Relaxed structures from a DFT study of interstitial Nb in NbSi2 (P6222)

They can include metastable forms and reference structures, such as a clean host or a free molecule. Learned potentials proposed many of the starting structures, and made any amorphous part.

A periodic cell (54 Nb and 108 Si atoms), relaxed in r2SCAN:
162
Lattice="0 0 13.1637 14.3827 0 0 7.1914 12.4558 0" pbc="T T T"
Si 1.14 0.658 1.097
Si 5.934 0.658 1.097
Si 10.728 0.658 1.097
Nb 3.596 2.076 1.097
Nb 8.39 2.076 1.097
Nb 13.184 2.076 1.097
Si 6.051 3.494 1.097
Si 10.846 3.494 1.097
Si 15.64 3.494 1.097
Si 3.537 4.81 1.097
Si 8.331 4.81 1.097
Si 13.125 4.81 1.097
Nb 5.993 6.228 1.097
Nb 10.787 6.228 1.097
Nb 15.581 6.228 1.097
Si 8.449 7.646 1.097
Si 13.243 7.646 1.097
Si 18.037 7.646 1.097
Si 5.934 8.962 1.097
Si 10.728 8.962 1.097
Si 15.523 8.962 1.097
Nb 8.39 10.38 1.097
Nb 13.184 10.38 1.097
Nb 17.978 10.38 1.097
Si 10.846 11.798 1.097
Si 15.64 11.798 1.097
Si 20.434 11.798 1.097
Nb 2.397 0 3.291
Nb 7.191 0 3.291
Nb 11.986 0 3.291
Si 4.794 1.316 3.291
Si 9.588 1.316 3.291
Si 14.383 1.316 3.291
Si 2.397 2.836 3.291
Si 7.191 2.836 3.291
Si 11.986 2.836 3.291
Nb 4.794 4.152 3.291
Nb 9.588 4.152 3.291
Nb 14.383 4.152 3.291
Si 7.191 5.468 3.291
Si 11.986 5.468 3.291
Si 16.78 5.468 3.291
Si 4.794 6.988 3.291
Si 9.588 6.988 3.291
Si 14.383 6.988 3.291
Nb 7.191 8.304 3.291
Nb 11.986 8.304 3.291
Nb 16.78 8.304 3.291
Si 9.588 9.62 3.291
Si 14.383 9.62 3.291
Si 19.177 9.62 3.291
Si 7.191 11.14 3.291
Si 11.986 11.14 3.291
Si 16.78 11.14 3.291
Si 3.654 0.658 5.485
Si 8.449 0.658 5.485
Si 13.243 0.658 5.485
Nb 1.199 2.076 5.485
Nb 5.993 2.076 5.485
Nb 10.787 2.076 5.485
Si 3.537 3.494 5.485
Si 8.331 3.494 5.485
Si 13.125 3.494 5.485
Si 6.051 4.81 5.485
Si 10.846 4.81 5.485
Si 15.64 4.81 5.485
Nb 3.596 6.228 5.485
Nb 8.39 6.228 5.485
Nb 13.184 6.228 5.485
Si 5.934 7.646 5.485
Si 10.728 7.646 5.485
Si 15.523 7.646 5.485
Si 8.449 8.962 5.485
Si 13.243 8.962 5.485
Si 18.037 8.962 5.485
Nb 5.993 10.38 5.485
Nb 10.787 10.38 5.485
Nb 15.581 10.38 5.485
Si 8.331 11.798 5.485
Si 13.125 11.798 5.485
Si 17.92 11.798 5.485
Si 1.14 0.658 7.679
Si 5.934 0.658 7.679
Si 10.728 0.658 7.679
Nb 3.596 2.076 7.679
Nb 8.39 2.076 7.679
Nb 13.184 2.076 7.679
Si 6.051 3.494 7.679
Si 10.846 3.494 7.679
Si 15.64 3.494 7.679
Si 3.537 4.81 7.679
Si 8.331 4.81 7.679
Si 13.125 4.81 7.679
Nb 5.993 6.228 7.679
Nb 10.787 6.228 7.679
Nb 15.581 6.228 7.679
Si 8.449 7.646 7.679
Si 13.243 7.646 7.679
Si 18.037 7.646 7.679
Si 5.934 8.962 7.679
Si 10.728 8.962 7.679
Si 15.523 8.962 7.679
Nb 8.39 10.38 7.679
Nb 13.184 10.38 7.679
Nb 17.978 10.38 7.679
Si 10.846 11.798 7.679
Si 15.64 11.798 7.679
Si 20.434 11.798 7.679
Nb 2.397 0 9.873
Nb 7.191 0 9.873
Nb 11.986 0 9.873
Si 4.794 1.316 9.873
Si 9.588 1.316 9.873
Si 14.383 1.316 9.873
Si 2.397 2.836 9.873
Si 7.191 2.836 9.873
Si 11.986 2.836 9.873
Nb 4.794 4.152 9.873
Nb 9.588 4.152 9.873
Nb 14.383 4.152 9.873
Si 7.191 5.468 9.873
Si 11.986 5.468 9.873
Si 16.78 5.468 9.873
Si 4.794 6.988 9.873
Si 9.588 6.988 9.873
Si 14.383 6.988 9.873
Nb 7.191 8.304 9.873
Nb 11.986 8.304 9.873
Nb 16.78 8.304 9.873
Si 9.588 9.62 9.873
Si 14.383 9.62 9.873
Si 19.177 9.62 9.873
Si 7.191 11.14 9.873
Si 11.986 11.14 9.873
Si 16.78 11.14 9.873
Si 3.654 0.658 12.067
Si 8.449 0.658 12.067
Si 13.243 0.658 12.067
Nb 1.199 2.076 12.067
Nb 5.993 2.076 12.067
Nb 10.787 2.076 12.067
Si 3.537 3.494 12.067
Si 8.331 3.494 12.067
Si 13.125 3.494 12.067
Si 6.051 4.81 12.067
Si 10.846 4.81 12.067
Si 15.64 4.81 12.067
Nb 3.596 6.228 12.067
Nb 8.39 6.228 12.067
Nb 13.184 6.228 12.067
Si 5.934 7.646 12.067
Si 10.728 7.646 12.067
Si 15.523 7.646 12.067
Si 8.449 8.962 12.067
Si 13.243 8.962 12.067
Si 18.037 8.962 12.067
Nb 5.993 10.38 12.067
Nb 10.787 10.38 12.067
Nb 15.581 10.38 12.067
Si 8.331 11.798 12.067
Si 13.125 11.798 12.067
Si 17.92 11.798 12.067

A periodic cell (55 Nb and 108 Si atoms), relaxed in r2SCAN:
163
Lattice="0 0 13.1637 14.3827 0 0 7.1914 12.4558 0" pbc="T T T"
Si 14.742 3.939 0.472
Si 6.074 0.582 1.011
Nb 3.805 1.986 1.038
Si 1.158 0.638 1.073
Si 10.737 0.657 1.096
Nb 8.404 2.07 1.094
Nb 13.13 2.089 1.102
Si 6.082 3.492 1.091
Si 10.764 3.473 1.094
Si 3.562 4.769 1.067
Si 8.319 4.815 1.096
Nb 5.98 6.222 1.093
Nb 10.71 6.244 1.088
Nb 15.578 6.227 1.096
Si 18.041 7.644 1.097
Si 8.413 7.662 1.093
Si 13.239 7.659 1.089
Si 5.937 8.966 1.096
Si 10.722 8.957 1.089
Si 15.537 8.955 1.097
Nb 8.391 10.396 1.091
Nb 13.205 10.352 1.084
Nb 17.992 10.379 1.092
Si 10.887 11.766 1.075
Si 15.677 11.78 1.091
Si 20.439 11.804 1.103
Si 12.828 4.926 1.234
Nb 1.766 3.059 2.194
Si 5.043 1.117 3.154
Nb 11.998 0.009 3.296
Si 9.587 1.308 3.299
Si 14.356 1.322 3.315
Si 7.204 2.839 3.299
Si 11.937 2.856 3.313
Nb 4.795 4.149 3.291
Nb 9.554 4.156 3.303
Nb 14.199 4.288 3.35
Si 7.178 5.478 3.291
Si 16.732 5.47 3.321
Si 4.79 6.99 3.29
Si 9.554 7.011 3.297
Si 14.365 7.014 3.297
Nb 7.184 8.315 3.296
Nb 11.973 8.313 3.293
Nb 16.781 8.29 3.294
Si 9.583 9.627 3.292
Si 14.393 9.612 3.292
Si 19.179 9.625 3.292
Si 7.195 11.147 3.285
Si 12.008 11.058 3.294
Si 16.811 11.117 3.295
Nb 9.627 12.416 3.286
Nb 14.434 12.398 3.3
Si 11.849 5.551 3.376
Si 3.232 2.281 3.916
Si 8.448 0.656 5.495
Si 13.237 0.667 5.494
Nb 5.973 2.064 5.481
Nb 10.768 2.074 5.495
Nb 15.592 2.105 5.479
Si 8.313 3.488 5.491
Si 13.085 3.491 5.521
Si 6.061 4.811 5.485
Si 10.798 4.806 5.516
Si 15.612 4.814 5.487
Nb 8.377 6.232 5.49
Nb 13.172 6.232 5.498
Nb 17.972 6.24 5.485
Si 10.712 7.648 5.493
Si 5.93 7.654 5.488
Si 15.521 7.654 5.492
Si 8.439 8.968 5.492
Si 13.245 8.956 5.487
Si 18.038 8.975 5.481
Nb 10.791 10.378 5.489
Nb 15.59 10.375 5.484
Nb 20.378 10.39 5.482
Si 8.323 11.811 5.485
Si 13.152 11.777 5.49
Si 17.925 11.8 5.487
Si 3.687 0.553 5.606
Si 3.586 3.656 5.687
Si 1.146 0.668 7.676
Si 5.942 0.652 7.678
Si 10.729 0.653 7.681
Nb 3.611 2.073 7.712
Nb 8.386 2.074 7.678
Nb 13.192 2.077 7.675
Si 6.058 3.488 7.685
Si 10.829 3.496 7.677
Si 15.648 3.495 7.678
Si 8.325 4.811 7.683
Si 13.112 4.818 7.682
Si 3.56 4.88 7.739
Nb 5.995 6.235 7.68
Nb 10.771 6.229 7.687
Nb 15.577 6.235 7.671
Si 13.236 7.648 7.683
Si 8.442 7.651 7.681
Si 18.045 7.669 7.677
Si 5.942 8.973 7.677
Si 10.724 8.957 7.68
Si 15.527 8.963 7.678
Nb 8.391 10.389 7.677
Nb 13.184 10.372 7.681
Nb 17.985 10.385 7.679
Si 10.839 11.754 7.729
Si 15.647 11.793 7.678
Si 20.44 11.807 7.682
Si 11.951 2.809 9.823
Nb 14.372 4.164 9.839
Si 16.828 5.523 9.812
Nb 2.393 0.008 9.877
Nb 11.992 0.006 9.874
Si 4.808 1.309 9.87
Si 9.586 1.31 9.871
Si 14.388 1.327 9.875
Si 2.394 2.844 9.874
Si 7.196 2.831 9.869
Nb 9.581 4.148 9.87
Nb 4.802 4.152 9.88
Si 7.189 5.472 9.873
Si 11.975 5.472 9.873
Si 4.81 7.006 9.875
Si 9.58 6.992 9.873
Si 14.374 6.99 9.866
Nb 7.191 8.313 9.872
Nb 11.985 8.3 9.873
Nb 16.784 8.31 9.871
Si 9.584 9.619 9.87
Si 14.386 9.615 9.869
Si 19.181 9.633 9.875
Si 7.195 11.15 9.87
Si 11.995 11.126 9.874
Si 16.787 11.137 9.87
Nb 14.392 12.442 9.864
Si 13.018 3.47 11.946
Si 15.755 4.933 11.864
Si 3.671 0.622 12.03
Si 13.146 11.755 12.036
Si 8.459 0.645 12.059
Si 13.258 0.658 12.066
Nb 1.218 2.1 12.073
Nb 6.002 2.067 12.053
Nb 10.783 2.078 12.062
Si 3.554 3.472 12.065
Si 8.325 3.493 12.064
Si 6.059 4.813 12.06
Si 10.814 4.823 12.061
Nb 3.609 6.229 12.066
Nb 8.381 6.234 12.067
Nb 13.183 6.204 12.07
Si 10.726 7.644 12.057
Si 5.945 7.653 12.07
Si 15.518 7.654 12.066
Si 13.246 8.944 12.06
Si 8.447 8.968 12.065
Si 18.046 8.963 12.064
Nb 6 10.387 12.069
Nb 10.795 10.363 12.057
Nb 15.591 10.371 12.061
Si 8.341 11.797 12.057
Si 17.929 11.793 12.06

A periodic cell (55 Nb and 108 Si atoms), relaxed in r2SCAN:
163
Lattice="0 0 13.1637 14.3827 0 0 7.1914 12.4558 0" pbc="T T T"
Si 1.066 0.668 1.14
Si 5.943 0.667 1.101
Nb 3.608 2.078 1.107
Nb 8.375 2.086 1.098
Si 6.038 3.49 1.099
Si 15.696 3.526 1.11
Si 10.847 3.557 1.127
Si 3.551 4.821 1.108
Si 8.332 4.818 1.109
Si 13.117 4.899 1.095
Nb 5.985 6.204 1.108
Nb 10.789 6.246 1.105
Nb 15.598 6.244 1.099
Si 8.461 7.614 1.11
Si 18.027 7.646 1.099
Si 13.257 7.658 1.096
Si 5.941 8.847 1.078
Si 10.758 8.941 1.105
Si 15.538 8.972 1.093
Nb 13.201 10.386 1.098
Nb 18.005 10.407 1.068
Si 10.889 11.8 1.123
Si 15.633 11.795 1.088
Si 10.571 0.727 1.198
Nb 8.453 10.316 1.155
Nb 13.273 2.318 1.302
Si 20.51 11.279 1.367
Nb 7.2 0.001 3.289
Nb 12.012 0.023 3.253
Si 4.803 1.316 3.298
Si 14.401 1.316 3.344
Si 9.561 1.358 3.336
Si 2.412 2.835 3.308
Si 7.187 2.846 3.301
Nb 4.794 4.152 3.296
Nb 9.572 4.178 3.312
Nb 14.376 4.152 3.289
Si 7.187 5.469 3.3
Si 11.982 5.498 3.305
Si 16.786 5.47 3.289
Si 4.793 6.978 3.295
Si 9.599 6.98 3.302
Si 14.388 6.999 3.292
Nb 7.203 8.282 3.301
Nb 12.002 8.303 3.3
Nb 16.791 8.315 3.287
Si 9.627 9.588 3.321
Si 14.391 9.624 3.292
Si 19.191 9.61 3.298
Si 12.004 11.13 3.303
Si 16.791 11.151 3.278
Nb 9.603 12.441 3.29
Si 11.931 2.88 3.357
Si 7.285 11.103 3.399
Si 3.665 0.66 5.485
Si 8.443 0.655 5.491
Si 13.238 0.66 5.459
Nb 1.206 2.083 5.497
Nb 5.99 2.078 5.491
Nb 10.783 2.082 5.502
Si 3.543 3.496 5.489
Si 8.324 3.497 5.496
Si 13.133 3.518 5.49
Si 6.05 4.807 5.489
Si 10.845 4.82 5.498
Si 15.637 4.828 5.478
Nb 3.595 6.226 5.483
Nb 8.392 6.224 5.488
Nb 13.187 6.24 5.491
Si 5.936 7.631 5.477
Si 10.74 7.644 5.492
Si 15.529 7.648 5.476
Si 8.458 8.94 5.487
Si 13.254 8.968 5.488
Si 18.034 8.957 5.478
Nb 5.996 10.368 5.489
Nb 10.796 10.382 5.494
Nb 15.595 10.385 5.474
Si 8.365 11.8 5.493
Si 13.132 11.8 5.484
Si 17.927 11.803 5.462
Si 1.167 0.622 7.63
Nb 13.152 2.076 7.639
Nb 8.423 10.371 7.646
Si 20.407 11.825 7.619
Si 10.705 0.649 7.662
Si 5.929 0.661 7.673
Nb 3.594 2.08 7.681
Nb 8.379 2.076 7.676
Si 6.048 3.494 7.681
Si 10.838 3.497 7.693
Si 15.66 3.538 7.658
Si 3.546 4.817 7.679
Si 8.331 4.811 7.684
Si 13.111 4.814 7.679
Nb 5.989 6.221 7.674
Nb 10.786 6.232 7.686
Nb 15.585 6.233 7.675
Si 8.459 7.638 7.679
Si 18.029 7.642 7.67
Si 13.244 7.651 7.676
Si 5.917 8.928 7.655
Si 10.741 8.958 7.681
Si 15.516 8.963 7.668
Nb 13.182 10.383 7.676
Nb 17.973 10.378 7.656
Si 10.852 11.803 7.689
Si 15.623 11.797 7.66
Si 14.667 1.712 9.592
Si 6.984 10.791 9.623
Si 16.738 11.109 9.812
Nb 19.152 12.416 9.804
Nb 2.376 0.006 9.875
Si 4.792 1.316 9.862
Si 9.574 1.315 9.85
Si 7.185 2.832 9.866
Si 11.983 2.804 9.879
Si 2.453 2.887 9.908
Nb 4.794 4.154 9.877
Nb 9.582 4.15 9.877
Nb 14.379 4.209 9.873
Si 7.189 5.46 9.873
Si 11.979 5.47 9.873
Si 16.783 5.491 9.874
Si 4.782 6.961 9.86
Si 9.598 6.975 9.879
Si 14.382 6.997 9.864
Nb 7.19 8.255 9.868
Nb 11.988 8.292 9.87
Nb 16.774 8.297 9.862
Si 9.598 9.613 9.869
Si 14.372 9.616 9.866
Si 19.12 9.587 9.859
Si 11.976 11.14 9.866
Nb 14.369 12.45 9.861
Si 14.203 0.084 11.056
Si 17.776 11.754 11.931
Nb 6.046 10.254 12.044
Si 3.71 0.678 12.061
Si 8.403 0.681 12.051
Nb 1.193 2.063 12.108
Nb 5.989 2.078 12.066
Nb 10.686 2.149 12.065
Si 13.118 3.42 12.074
Si 3.545 3.503 12.092
Si 8.306 3.517 12.069
Si 6.049 4.809 12.067
Si 10.856 4.834 12.075
Si 15.629 4.821 12.076
Nb 3.593 6.224 12.069
Nb 8.395 6.22 12.072
Nb 13.185 6.244 12.057
Si 5.945 7.592 12.053
Si 10.742 7.631 12.065
Si 15.527 7.645 12.059
Si 8.476 8.93 12.071
Si 18.051 8.944 12.059
Si 13.248 8.96 12.066
Nb 10.833 10.354 12.076
Nb 15.575 10.389 12.054
Si 13.14 11.793 12.065
Si 8.747 11.797 12.328
Nb 12.606 0.437 12.88

A periodic cell (55 Nb and 108 Si atoms), relaxed in r2SCAN:
163
Lattice="0 0 13.1637 14.3827 0 0 7.1914 12.4558 0" pbc="T T T"
Si 13.173 7.786 0.911
Si 6.106 3.487 1.048
Si 13.085 4.79 1.012
Si 1.151 0.639 1.106
Si 5.982 0.642 1.05
Si 10.741 0.655 1.093
Nb 3.648 2.081 1.105
Nb 8.42 2.067 1.08
Nb 13.187 2.083 1.11
Si 10.821 3.485 1.084
Si 15.567 3.5 1.117
Si 3.672 4.849 1.073
Si 8.363 4.81 1.085
Nb 6.032 6.226 1.098
Nb 10.777 6.231 1.08
Nb 15.551 6.247 1.135
Si 8.445 7.64 1.089
Si 18.032 7.639 1.115
Si 5.939 8.952 1.094
Si 10.7 8.969 1.068
Si 15.534 8.963 1.107
Nb 8.375 10.366 1.083
Nb 13.193 10.393 1.067
Nb 17.993 10.384 1.096
Si 10.868 11.795 1.071
Si 15.66 11.796 1.081
Si 20.438 11.793 1.096
Si 13.677 6.703 2.866
Si 4.97 1.229 3.242
Si 9.598 1.306 3.29
Si 14.387 1.287 3.289
Si 7.26 2.797 3.293
Si 11.922 2.768 3.288
Nb 5.004 4.096 3.284
Nb 9.575 4.13 3.297
Nb 14.178 4.137 3.286
Nb 16.819 4.394 3.279
Si 11.813 5.349 3.347
Si 7.238 5.484 3.293
Si 4.748 6.941 3.278
Si 9.577 6.982 3.285
Nb 7.19 8.288 3.293
Nb 11.934 8.352 3.277
Nb 16.843 8.452 3.301
Si 9.558 9.58 3.292
Si 14.381 9.639 3.276
Si 19.209 9.624 3.294
Si 7.168 11.1 3.287
Si 12.021 11.092 3.284
Si 16.802 11.16 3.293
Nb 9.591 12.269 3.288
Nb 14.412 12.423 3.284
Nb 19.186 12.445 3.292
Si 2.779 2.134 3.498
Si 15.636 6.384 3.88
Si 3.687 0.617 5.504
Si 13.242 0.648 5.493
Si 8.456 0.662 5.488
Nb 6.007 2.071 5.488
Nb 10.77 2.07 5.506
Nb 15.567 2.09 5.472
Si 3.681 3.547 5.522
Si 8.344 3.49 5.502
Si 13.07 3.477 5.514
Si 6.093 4.822 5.51
Si 10.803 4.801 5.534
Nb 8.403 6.23 5.496
Nb 13.218 6.225 5.452
Nb 17.944 6.239 5.497
Si 5.926 7.635 5.478
Si 10.725 7.645 5.487
Si 8.438 8.955 5.496
Si 13.234 8.956 5.459
Si 18.076 8.972 5.508
Nb 6.004 10.378 5.501
Nb 10.793 10.376 5.485
Nb 15.588 10.395 5.481
Si 8.311 11.783 5.497
Si 13.147 11.785 5.48
Si 17.937 11.8 5.498
Si 15.495 4.703 5.617
Si 15.55 7.819 5.664
Si 1.15 0.654 7.682
Si 5.942 0.657 7.678
Si 10.739 0.656 7.689
Nb 3.603 2.077 7.67
Nb 8.399 2.076 7.685
Nb 13.197 2.072 7.687
Si 15.659 3.448 7.738
Si 6.066 3.492 7.688
Si 10.853 3.483 7.7
Si 3.543 4.832 7.698
Si 8.34 4.815 7.69
Si 13.123 4.818 7.682
Nb 5.998 6.231 7.685
Nb 10.793 6.229 7.687
Nb 15.602 6.232 7.703
Si 8.451 7.644 7.683
Si 13.252 7.639 7.672
Si 18.047 7.646 7.693
Si 5.947 8.958 7.684
Si 10.73 8.96 7.671
Nb 8.393 10.379 7.683
Nb 13.189 10.374 7.668
Nb 17.995 10.387 7.693
Si 10.841 11.783 7.687
Si 15.657 11.809 7.678
Si 20.438 11.796 7.691
Si 15.545 9.04 7.752
Nb 2.404 0.001 9.875
Nb 7.2 0.004 9.865
Nb 11.996 0.003 9.878
Si 4.798 1.318 9.863
Si 9.597 1.316 9.874
Si 14.394 1.313 9.885
Si 2.416 2.834 9.898
Si 7.202 2.837 9.871
Si 11.993 2.834 9.874
Nb 4.798 4.15 9.879
Nb 9.594 4.151 9.872
Nb 14.392 4.152 9.884
Si 7.198 5.469 9.872
Si 11.991 5.463 9.866
Si 16.779 5.459 9.893
Si 4.801 6.985 9.879
Si 9.59 6.988 9.867
Si 14.392 6.995 9.87
Nb 7.196 8.298 9.873
Nb 11.989 8.305 9.853
Nb 16.789 8.303 9.89
Si 9.59 9.617 9.868
Si 14.389 9.638 9.868
Si 19.185 9.617 9.88
Si 7.2 11.139 9.877
Si 11.99 11.146 9.856
Si 16.793 11.147 9.881
Si 13.129 3.47 12.046
Nb 13.178 6.235 12.035
Si 10.727 7.649 12.044
Si 13.244 9.023 11.988
Nb 10.79 10.388 12.048
Si 13.129 11.805 12.04
Si 3.656 0.669 12.065
Si 8.462 0.653 12.055
Si 13.25 0.659 12.073
Nb 1.205 2.082 12.085
Nb 5.997 2.075 12.051
Nb 10.792 2.072 12.06
Si 3.54 3.507 12.089
Si 8.342 3.49 12.058
Si 6.071 4.819 12.055
Si 10.847 4.812 12.056
Si 15.638 4.821 12.104
Nb 8.404 6.226 12.059
Nb 17.979 6.238 12.066
Si 5.939 7.645 12.067
Si 15.523 7.636 12.077
Si 8.448 8.962 12.058
Si 18.049 8.961 12.078
Nb 6.002 10.379 12.069
Nb 15.588 10.378 12.064
Si 8.339 11.8 12.067
Si 17.933 11.796 12.069

A periodic cell (55 Nb and 108 Si atoms), relaxed in r2SCAN:
163
Lattice="0 0 13.1637 14.3827 0 0 7.1914 12.4558 0" pbc="T T T"
Si 5.99 0.533 0.924
Si 6.079 3.501 1.033
Si 3.6 4.739 1.044
Si 13.05 4.81 1.05
Si 1.129 0.663 1.118
Si 10.712 0.658 1.091
Nb 3.595 2.062 1.143
Nb 8.383 2.07 1.077
Nb 13.122 2.069 1.094
Si 10.794 3.489 1.087
Si 15.473 3.459 1.078
Si 8.338 4.817 1.081
Nb 5.972 6.222 1.102
Nb 10.744 6.232 1.079
Nb 15.529 6.209 1.097
Si 8.432 7.647 1.092
Si 13.211 7.639 1.092
Si 18.043 7.702 1.053
Si 5.938 8.977 1.097
Si 10.713 8.956 1.085
Si 15.478 8.956 1.074
Nb 8.37 10.374 1.1
Nb 13.167 10.365 1.069
Nb 17.974 10.383 1.084
Si 10.824 11.787 1.108
Si 15.648 11.785 1.069
Si 20.418 11.803 1.094
Si 5.405 1.537 2.917
Si 17.223 6.168 3.004
Nb 11.969 0.013 3.291
Si 9.575 1.318 3.285
Si 14.401 1.348 3.28
Si 11.905 2.804 3.292
Si 7.313 2.929 3.326
Nb 16.658 3.956 3.313
Nb 4.948 4.189 3.279
Nb 9.573 4.165 3.296
Nb 14.125 4.154 3.283
Si 7.241 5.518 3.283
Si 11.905 5.503 3.291
Si 9.574 6.989 3.292
Si 14.367 6.985 3.294
Nb 7.194 8.334 3.294
Nb 11.966 8.305 3.288
Nb 16.76 8.482 3.286
Si 9.582 9.592 3.29
Si 14.338 9.634 3.283
Si 19.189 9.687 3.287
Si 7.147 11.137 3.296
Si 11.982 11.105 3.278
Si 16.795 11.173 3.29
Nb 9.515 12.297 3.299
Nb 14.412 12.403 3.277
Si 4.956 7.105 3.352
Si 3.44 1.956 3.876
Si 8.428 0.658 5.488
Si 13.225 0.663 5.481
Nb 1.203 2.058 5.496
Nb 5.93 2.085 5.451
Nb 10.745 2.068 5.498
Si 8.339 3.498 5.525
Si 13.063 3.478 5.522
Si 6.076 4.83 5.512
Si 10.81 4.808 5.499
Si 15.473 4.808 5.479
Nb 8.39 6.231 5.503
Nb 13.144 6.228 5.483
Nb 17.973 6.226 5.453
Si 10.714 7.636 5.488
Si 5.951 7.673 5.539
Si 15.508 7.65 5.463
Si 8.434 8.96 5.503
Si 13.227 8.958 5.48
Si 18.03 8.979 5.498
Nb 10.774 10.362 5.482
Nb 15.557 10.386 5.484
Nb 20.353 10.379 5.506
Si 8.279 11.789 5.51
Si 13.12 11.801 5.462
Si 17.91 11.804 5.496
Si 3.637 3.608 5.621
Si 3.614 0.49 5.654
Si 1.113 0.66 7.696
Si 5.908 0.664 7.67
Si 10.704 0.656 7.684
Nb 3.558 2.071 7.701
Nb 8.364 2.073 7.686
Nb 13.156 2.067 7.688
Si 6.036 3.485 7.68
Si 10.814 3.486 7.689
Si 15.607 3.491 7.665
Si 8.305 4.817 7.696
Si 13.09 4.809 7.685
Si 3.503 4.868 7.728
Nb 5.964 6.229 7.693
Nb 10.757 6.224 7.687
Nb 15.556 6.226 7.668
Si 8.426 7.645 7.691
Si 13.22 7.643 7.675
Si 18.011 7.645 7.672
Si 10.7 8.947 7.68
Si 5.914 8.973 7.705
Si 15.503 8.958 7.665
Nb 8.36 10.371 7.694
Nb 13.163 10.383 7.666
Nb 17.958 10.379 7.683
Si 10.808 11.724 7.75
Si 15.618 11.795 7.67
Si 20.404 11.8 7.686
Nb 2.37 -0.001 9.889
Nb 11.963 0.004 9.873
Si 4.768 1.306 9.868
Si 9.567 1.313 9.866
Si 14.358 1.318 9.879
Si 2.365 2.841 9.872
Si 7.166 2.837 9.866
Si 11.958 2.833 9.872
Nb 4.767 4.149 9.874
Nb 9.563 4.15 9.872
Nb 14.361 4.15 9.871
Si 7.167 5.467 9.875
Si 11.958 5.464 9.872
Si 16.739 5.466 9.89
Si 4.767 6.992 9.882
Si 9.564 6.985 9.876
Si 14.361 6.98 9.862
Nb 7.168 8.302 9.88
Nb 11.963 8.294 9.866
Nb 16.754 8.3 9.864
Si 9.563 9.61 9.882
Si 14.363 9.608 9.856
Si 19.154 9.623 9.875
Si 7.168 11.143 9.881
Si 11.964 11.118 9.869
Si 16.757 11.14 9.865
Nb 14.361 12.451 9.854
Si 8.43 0.651 12.044
Nb 5.976 2.07 12.039
Si 6.031 4.826 12.046
Si 18.007 8.976 12.04
Nb 15.562 10.369 12.048
Si 13.107 11.737 11.995
Si 3.636 0.659 12.08
Si 13.222 0.654 12.065
Nb 10.754 2.074 12.059
Nb 15.564 2.062 12.066
Si 3.515 3.451 12.059
Si 8.309 3.489 12.055
Si 13.088 3.483 12.055
Si 10.816 4.811 12.057
Si 15.619 4.788 12.079
Nb 8.365 6.229 12.062
Nb 13.164 6.226 12.055
Nb 17.958 6.218 12.073
Si 5.915 7.643 12.069
Si 10.704 7.646 12.059
Si 15.506 7.631 12.056
Si 13.223 8.943 12.053
Si 8.425 8.962 12.07
Nb 10.768 10.377 12.066
Nb 20.351 10.377 12.067
Si 8.305 11.794 12.081
Si 17.901 11.797 12.058
